Relaxed point defects in Cu2CdGeTe2S2 (C2)

Each is one defect in a periodic cell, named by the atoms that it adds and removes. Nearby atoms may have rearranged, and its site needn't be the most stable one. Unless it was free, the lattice is the bulk crystal's, which may come from another functional.

Cd in place of one Cu atom (Cd7Cu11Ge6S12Te12, charge +1), loosely relaxed in r2SCAN:
48
Lattice="-3.7039 8.7485 -5.2296 3.7039 8.7485 5.2296 5.096 0 -10.5083" pbc="T T T"
S 1.849 10.335 -13.612
Cu 2.695 5.783 -12.058
Cu 2.735 11.709 -12.01
Te 0.96 7.483 -11.17
Cd 5.033 2.873 -10.581
Cd 5.022 14.424 -10.495
Cd 5.125 8.668 -10.408
Te 2.95 4.555 -9.798
Te 2.995 10.377 -9.807
Cu 1.195 8.748 -8.907
S 5.739 7.225 -8.398
S -0.526 10.176 -8.406
S 5.717 13.08 -8.429
Ge 3.757 0.239 -7.861
Ge 3.828 6.071 -7.876
Ge 3.827 11.907 -7.875
S 1.952 13.113 -7.351
S 1.944 7.267 -7.345
Cu 6.452 8.744 -6.868
Cu 0.2 11.716 -6.915
Cu 0.291 5.781 -6.848
Te -1.647 7.345 -6.074
Te 4.62 4.567 -5.911
Te 4.684 10.389 -5.942
Cd 2.534 2.81 -5.259
Cd 2.646 8.581 -5.265
Cd 2.566 14.469 -5.25
Te 0.628 10.472 -4.65
Te 0.432 4.555 -4.565
Te 6.685 7.486 -4.603
Cu 4.908 5.84 -3.677
Cd -1.337 8.768 -3.699
Cu 4.888 11.643 -3.671
S 3.181 13.079 -3.165
S 3.18 7.249 -3.148
Ge 1.26 0.269 -2.691
Ge 1.325 6.026 -2.621
Ge 1.291 11.929 -2.582
S 5.59 10.167 -2.096
S -0.639 13.072 -2.103
S -0.567 7.135 -1.915
Cu 3.883 8.738 -1.588
Te 2.121 4.521 -0.672
Te 2.108 10.382 -0.665
Te 4.149 7.451 0.63
Cu 2.366 5.821 1.566
Cu 2.349 11.661 1.583
S 3.077 10.164 3.131

Ge in place of one Cd atom (Cd5Cu12Ge7S12Te12, charge +1, atomic moments summing to 0.8 μB), relaxed in r2SCAN:
48
Lattice="-3.7039 8.7485 -5.2296 3.7039 8.7485 5.2296 5.096 0 -10.5083" pbc="T T T"
S 2.031 10.175 -13.63
Cu 2.748 5.83 -12.087
Cu 2.761 11.667 -12.096
Te 0.949 7.466 -11.152
Te 3.081 4.519 -9.866
Te 2.989 10.385 -9.825
Cu 1.194 8.75 -8.896
S 5.736 7.273 -8.42
S -0.529 10.178 -8.383
S 5.706 13.087 -8.42
Ge 3.805 0.228 -7.88
Ge 3.856 6.088 -7.87
Ge 3.801 11.916 -7.879
S 1.935 7.238 -7.362
S 1.9 13.091 -7.339
Cu 0.206 5.832 -6.825
Cu 6.453 8.769 -6.844
Cu 0.158 11.682 -6.792
Te 4.659 4.55 -5.936
Te -1.591 7.466 -5.903
Te 4.632 10.379 -5.944
Cd 2.553 2.796 -5.254
Cd 2.552 8.612 -5.254
Cd 2.553 14.456 -5.254
Te 0.444 4.546 -4.571
Te 6.697 7.466 -4.602
Te 0.471 10.378 -4.564
Cu 4.898 5.833 -3.682
Cu -1.35 8.77 -3.663
Cu 4.941 11.683 -3.715
S 3.201 13.092 -3.167
S 3.167 7.237 -3.146
Ge 1.299 0.227 -2.627
Ge 1.245 6.088 -2.64
Ge 1.301 11.914 -2.628
S -0.633 7.274 -2.088
S 5.632 10.179 -2.126
S -0.603 13.087 -2.087
Cu 3.91 8.749 -1.613
Te 2.119 10.386 -0.683
Te 2.02 4.522 -0.643
Ge 0.005 2.725 0.001
Cd 0.005 8.656 0
Cd 0.006 14.473 0.001
Te 4.153 7.465 0.644
Cu 2.354 5.829 1.579
Cu 2.34 11.665 1.59
S 3.073 10.174 3.122
